Trigonal Ti3Rh4Au from first principles

The starting structure is a guess, made by putting other elements into another crystal's structure, and relaxing or resizing it with learned potentials.

How was it computed?
The geometry is from r2SCAN (our DFT code, 500 eV cutoff) under symmetry constraints. Single-point runs followed with the hybrid HSE06 (our DFT code). Values from PBEsol (our DFT code) and the machine-learned potential PET-OMAD-S follow a separate relaxation.

Computing times, on virtual CPUs of a shared AMD EPYC server
Method | k-points | One run
r2SCAN (our DFT code) | 10×10×10 | 57 s on 2 CPUs
r2SCAN (VASP) | 10×10×10 | not given
PBEsol (our DFT code) | 10×10×10 | 57 s on 1 CPU
v2-sregTM (VASP) | 10×10×10 | not given
r2SCAN (our DFT code, second run) | 10×10×10 | 70 s on 1 CPU
HISS (our DFT code) | 10×10×10 | 1.9 min on 16 CPUs
HSE06 (our DFT code) | 10×10×10 | 1.7 min on 16 CPUs
PET-OMAD-S | n/a | under 1 s on 1 CPU
One run is the wall time to compute the 8-atom cell from scratch, at fixed geometry with those k-points, plus any analysis of its bands, orbitals and charges, which differs between methods.

HSE06 tends to make a metal's bands too wide and its moments too large, so a GGA is often nearer to measurement. The density of states is a broadened average over interpolated bands, and can be 20% or more from the value at the Fermi level itself.

What does the calculation predict?
Formation energy (eV/atom): r2SCAN gives −0.759, PBEsol gives −0.702, PET-OMAD-S gives −0.722
Volume per atom (Å³): r2SCAN gives 14.85, PBEsol gives 14.58, PET-OMAD-S gives 14.56
Density of states at E_F (states/eV per atom): r2SCAN gives 0.69, HSE06 gives 0.40, PBEsol gives 0.74
Highest phonon at Γ (cm⁻¹): PBEsol gives 293, PET-OMAD-S gives 297

It has no band gap in r2SCAN, and the states at the Fermi level are mainly Ti d and Rh d. It has none in HISS or HSE06 either.

What is known of its stability?
At 0 K, PBEsol finds almost no stiffness against one strain.

Where are the atoms?
data_Ti3Rh4Au
_symmetry_space_group_name_H-M 'R-3m'
_symmetry_Int_Tables_number 166
_cell_length_a 4.369
_cell_length_b 4.369
_cell_length_c 21.553
_cell_angle_alpha 90
_cell_angle_beta 90
_cell_angle_gamma 120
loop_
_atom_site_label
_atom_site_fract_x
_atom_site_fract_y
_atom_site_fract_z
Ti1 0 0 0
Ti2 0 0 0.2424
Rh1 0 0 0.113
Rh2 0 0 0.3681
Au1 0 0 0.5